Relaxed crystal structures

Ta2Ru2SnTe (I-42d), relaxed in r2SCAN:
{"group": "I-42d", "cell": {"a": 6.157, "c": 12.338}, "sites": [["Sn", "4a", 0, 0, 0], ["Te", "4b", 0, 0, 0.5], ["Ru", "8d", 0.2594, 0.25, 0.125], ["Ta", "8c", 0, 0, 0.2464]]}

ZrTaRu2SbTe (P-4m2), relaxed in r2SCAN:
{"group": "P-4m2", "cell": {"a": 4.396, "c": 6.238}, "sites": [["Zr", "1a", 0, 0, 0], ["Te", "1b", 0.5, 0.5, 0], ["Ta", "1c", 0.5, 0.5, 0.5], ["Sb", "1d", 0, 0, 0.5], ["Ru", "2g", 0, 0.5, 0.2572]]}

Ti2Ir2SnTe (I-42d), relaxed in r2SCAN:
{"group": "I-42d", "cell": {"a": 6.141, "c": 12.325}, "sites": [["Sn", "4a", 0, 0, 0], ["Te", "4b", 0, 0, 0.5], ["Ir", "8d", 0.2556, 0.25, 0.125], ["Ti", "8c", 0, 0, 0.2452]]}

Ti2Co2SnTe (I-42d), relaxed in r2SCAN:
{"group": "I-42d", "cell": {"a": 5.858, "c": 11.731}, "sites": [["Sn", "4a", 0, 0, 0], ["Te", "4b", 0, 0, 0.5], ["Co", "8d", 0.2615, 0.25, 0.125], ["Ti", "8c", 0, 0, 0.2463]]}

Ti2Co2GeTe (I-42d), relaxed in r2SCAN:
{"group": "I-42d", "cell": {"a": 5.731, "c": 11.433}, "sites": [["Ge", "4a", 0, 0, 0], ["Te", "4b", 0, 0, 0.5], ["Co", "8d", 0.246, 0.25, 0.125], ["Ti", "8c", 0, 0, 0.2412]]}

Ti2Co2GeTe (P-4m2), relaxed in r2SCAN:
{"group": "P-4m2", "cell": {"a": 4.052, "c": 5.715}, "sites": [["Ti", "1a", 0, 0, 0], ["Te", "1b", 0.5, 0.5, 0], ["Ti", "1c", 0.5, 0.5, 0.5], ["Ge", "1d", 0, 0, 0.5], ["Co", "2g", 0, 0.5, 0.2494]]}

Ti2Co2GeTe (Pmc21), relaxed in r2SCAN:
{"group": "Pmc2_1", "cell": {"a": 3.839, "b": 7.152, "c": 6.416}, "sites": [["Ti", "2a", 0, 0.4334, 0.021], ["Co", "2a", 0, 0.8226, 0.1103], ["Ge", "2a", 0, 0.8686, 0.7448], ["Ti", "2b", 0.5, 0.049, 0.9764], ["Co", "2b", 0.5, 0.6973, 0.8475], ["Te", "2b", 0.5, 0.6374, 0.2286]]}
